Relaxed surfaces of Pt5ZrAl (C2/m)

Miller indices refer to the conventional cell with roughly a = 27.8 Å, b = 3.9 Å, c = 4.0 Å, beta = 91.7°. A slab's termination, or an adsorbate's site, needn't be the most stable one. Unless it was free, the lattice is the bulk crystal's, which may come from another functional.

A (71-1) slab (10 Al, 50 Pt and 10 Zr atoms), relaxed in PBEsol:
70
Lattice="5.5762 0 0 1.1549 16.8189 0 0 0 24.4662" pbc="T T F"
Pt 3.94 12.028 7.535
Zr 2.79 0.124 7.63
Pt 5.575 0.154 7.603
Pt 2.495 9.55 7.612
Zr 1.153 12.006 7.569
Pt 2.567 14.458 7.561
Pt 5.314 14.461 7.56
Pt 1.39 2.574 7.703
Pt 4.219 2.577 7.702
Pt 1.121 7.157 7.71
Al 4.035 7.362 7.69
Pt 5.324 9.528 7.686
Al 5.604 4.812 7.87
Pt 2.945 5.152 7.898
Al 1.158 8.879 9.747
Zr 3.936 13.606 9.743
Pt 5.306 11.198 9.826
Pt 2.787 1.676 9.947
Zr 5.585 1.687 9.861
Pt 2.533 11.132 9.855
Pt 1.155 13.597 9.852
Pt 2.554 16.055 9.894
Pt 5.335 16.057 9.894
Pt 1.417 4.165 10.037
Pt 3.842 8.707 9.951
Pt 4.208 4.121 10.064
Al 2.77 6.413 10.175
Pt 5.638 6.615 10.164
Pt 1.072 10.214 12.02
Al 3.966 10.428 12.085
Pt 2.543 12.716 12.1
Pt 5.341 12.69 12.142
Pt 1.4 0.786 12.233
Pt 4.188 0.786 12.233
Zr 1.159 15.151 12.175
Pt 3.952 15.16 12.174
Zr 2.795 3.24 12.291
Pt 5.578 3.23 12.293
Pt 4.19 5.701 12.324
Pt 1.411 5.674 12.366
Al 5.565 7.962 12.381
Pt 2.882 8.177 12.446
Pt 3.893 11.775 14.302
Al 1.184 11.978 14.291
Pt 2.537 14.226 14.429
Pt 5.322 14.27 14.402
Pt 5.688 9.683 14.516
Pt 1.167 16.714 14.519
Pt 1.4 2.336 14.572
Pt 4.195 2.334 14.572
Pt 2.799 4.794 14.614
Pt 4.224 7.193 14.64
Pt 1.421 7.259 14.611
Zr 3.945 16.704 14.605
Zr 5.594 4.785 14.723
Al 2.796 9.512 14.72
Pt 1.009 13.239 16.568
Al 3.926 13.579 16.596
Zr 5.585 1.448 16.837
Pt 4.206 8.863 16.78
Al 5.495 11.029 16.776
Pt 2.833 11.233 16.756
Pt 2.564 15.817 16.763
Pt 5.311 15.814 16.764
Pt 2.8 1.417 16.863
Pt 1.387 3.933 16.905
Pt 4.217 3.929 16.906
Zr 2.801 6.384 16.897
Pt 5.59 6.363 16.931
Pt 1.459 8.841 16.855

A (711) slab (10 Al, 50 Pt and 10 Zr atoms), relaxed in PBEsol:
70
Lattice="5.5762 0 0 -1.7104 17.137 0 0 0 24.4587" pbc="T T F"
Pt 2.57 8.104 7.648
Pt 3.927 10.539 7.61
Zr 1.141 10.561 7.636
Pt -0.248 13.066 7.638
Pt 2.495 13.066 7.633
Pt -0.259 8.106 7.654
Pt 1.101 15.507 7.68
Zr 3.89 15.518 7.733
Pt 1.486 5.442 7.835
Al 4.03 5.852 7.831
Pt 1.389 0.818 7.856
Pt 4.171 0.857 7.889
Al 2.66 3.06 7.861
Pt 0.017 3.164 8.033
Zr 3.938 8.962 9.826
Zr 1.127 13.861 9.838
Pt 3.808 4.112 9.886
Pt -0.22 6.462 9.927
Pt 1.134 8.969 9.917
Pt -0.253 11.411 9.917
Pt 2.527 11.403 9.916
Pt 3.91 13.869 9.947
Al -0.016 1.444 9.966
Pt 2.551 6.591 10.017
Pt -0.264 16.316 10.047
Pt 2.54 16.281 10.044
Al 1.133 4.206 10.072
Pt 2.87 1.546 10.258
Pt 1.015 2.511 12.031
Al 3.955 2.616 12.235
Pt -0.295 4.938 12.213
Pt 2.504 4.885 12.184
Zr 1.124 7.351 12.237
Pt 3.917 7.35 12.249
Pt -0.267 9.79 12.229
Pt 2.521 9.79 12.229
Pt 1.126 12.23 12.21
Zr 3.919 12.229 12.222
Pt -0.238 14.643 12.246
Al 1.088 16.964 12.224
Pt 2.539 14.695 12.275
Pt -1.549 17.069 12.427
Pt 3.883 0.897 14.2
Pt -0.269 3.264 14.412
Pt 2.503 3.299 14.415
Pt 2.491 12.99 14.441
Al 3.91 15.374 14.386
Al 1.193 0.999 14.492
Pt 1.133 5.711 14.512
Pt -0.28 8.169 14.542
Pt 2.516 8.177 14.543
Pt 3.909 10.611 14.542
Pt -0.314 13.118 14.532
Zr 3.916 5.719 14.621
Zr 1.105 10.618 14.632
Pt 1.234 15.468 14.572
Pt -0.551 16.417 16.426
Pt 2.582 1.586 16.57
Pt 5.364 1.625 16.602
Al 1.012 13.729 16.627
Pt 3.557 14.138 16.624
Al 2.383 16.52 16.597
Zr 1.153 4.062 16.726
Pt 3.941 4.073 16.779
Pt -0.285 6.514 16.821
Pt 2.548 6.514 16.825
Pt 1.115 9.041 16.849
Zr 3.902 9.019 16.823
Pt -0.275 11.474 16.805
Pt 2.472 11.476 16.811

A (100) slab (2 Al, 10 Pt and 2 Zr atoms), relaxed in PBEsol with the first 6 atoms held:
14
Lattice="3.9352 0 0 0 3.9508 0 0 0 27.0915" pbc="T T F"
Pt 1.968 1.574 11.459
Pt 0 3.531 11.509
Pt 0 1.581 13.509
Zr 1.968 3.553 13.484
Pt 1.968 1.583 15.525
Pt 0 3.559 15.525
Al 0 3.722 7.622
Pt 1.968 2.224 7.697
Pt 0 1.427 9.473
Al 1.968 3.63 9.705
Pt 0 1.586 17.538
Zr 1.968 3.561 17.64
Pt 1.968 1.585 19.489
Pt 0 3.561 19.489

A (601) slab (16 Al, 80 Pt and 16 Zr atoms), relaxed in PBEsol:
112
Lattice="7.8704 0 0 1.9676 18.5175 0 0 0 26.8552" pbc="T T F"
Pt 7.871 1.306 7.648
Zr 7.87 4.01 7.722
Zr 3.935 4.114 7.717
Pt 3.934 6.94 7.934
Pt 7.871 6.983 7.931
Al 7.871 9.739 8.355
Al 3.934 9.787 8.366
Pt 2.057 2.594 8.783
Pt 5.814 2.594 8.784
Pt 3.947 12.782 8.82
Pt 7.858 12.79 8.828
Pt 3.907 18.277 8.833
Pt 7.898 18.277 8.832
Pt 1.95 5.393 8.932
Pt 5.921 5.393 8.931
Pt 3.93 15.429 8.871
Pt 7.876 15.434 8.874
Pt 1.98 8.273 9.221
Pt 5.891 8.268 9.222
Pt 1.958 10.999 9.441
Pt 5.912 10.986 9.442
Al 1.97 14.097 9.798
Al 5.901 14.121 9.814
Zr 3.935 1.011 10.149
Pt 1.967 16.768 10.237
Pt 5.903 16.816 10.175
Zr 7.871 1.02 10.251
Pt 3.935 3.891 10.378
Pt 7.871 3.931 10.394
Zr 3.935 6.736 10.568
Zr 7.871 6.752 10.562
Pt 7.871 9.547 10.848
Pt 3.934 9.543 10.851
Al 3.937 12.283 11.182
Al 7.868 12.294 11.197
Pt 3.937 15.371 11.645
Pt 1.971 2.398 11.733
Pt 5.899 2.399 11.732
Pt 7.868 15.373 11.653
Pt 3.946 18.117 11.669
Pt 7.86 18.119 11.665
Pt 1.974 5.23 11.899
Pt 5.896 5.23 11.899
Pt 1.969 8.024 12.109
Pt 5.902 8.025 12.108
Pt 1.965 10.816 12.296
Pt 5.905 10.818 12.295
Pt 1.965 13.571 12.319
Pt 5.905 13.577 12.328
Al 1.969 16.699 12.783
Al 5.902 16.676 12.765
Pt 3.936 0.901 13.072
Pt 7.87 0.883 13.104
Zr 3.936 3.707 13.227
Zr 7.87 3.694 13.221
Pt 3.935 6.536 13.433
Pt 7.87 6.526 13.422
Zr 3.935 9.368 13.634
Zr 7.87 9.355 13.628
Pt 3.936 12.179 13.751
Pt 7.87 12.161 13.783
Al 3.934 14.88 14.072
Al 7.871 14.903 14.091
Pt 3.938 18.008 14.536
Pt 7.868 18.002 14.527
Pt 1.97 2.246 14.559
Pt 5.901 2.244 14.56
Pt 1.966 5.037 14.746
Pt 5.904 5.037 14.747
Pt 1.961 7.832 14.956
Pt 5.909 7.832 14.956
Pt 1.964 10.664 15.122
Pt 5.906 10.663 15.123
Pt 1.957 13.462 15.186
Pt 5.913 13.461 15.191
Pt 1.966 16.208 15.21
Pt 5.905 16.207 15.203
Al 3.938 0.768 15.659
Al 7.869 0.779 15.673
Pt 3.934 3.515 16.008
Pt 7.871 3.518 16.004
Zr 3.935 6.31 16.293
Zr 7.871 6.326 16.287
Pt 3.935 9.131 16.461
Pt 7.871 9.171 16.477
Zr 3.935 12.042 16.604
Pt 3.936 14.811 16.618
Zr 7.87 12.051 16.707
Pt 7.87 14.764 16.68
Al 7.872 17.458 17.041
Al 3.933 17.482 17.057
Pt 1.977 2.063 17.415
Pt 5.893 2.076 17.414
Pt 1.956 4.788 17.635
Pt 5.915 4.794 17.634
Pt 1.985 7.669 17.924
Pt 5.885 7.669 17.924
Pt 3.947 0.272 18.027
Pt 7.859 0.28 18.035
Pt 1.996 13.302 18.022
Pt 5.875 13.302 18.024
Pt 5.898 16.145 17.981
Pt 1.972 16.15 17.984
Pt 1.878 10.468 18.072
Pt 5.992 10.467 18.071
Al 3.934 3.323 18.5
Al 7.871 3.275 18.489
Pt 3.935 6.079 18.924
Pt 7.871 6.122 18.921
Zr 7.87 8.948 19.138
Zr 3.935 9.052 19.133
Pt 3.935 11.756 19.207
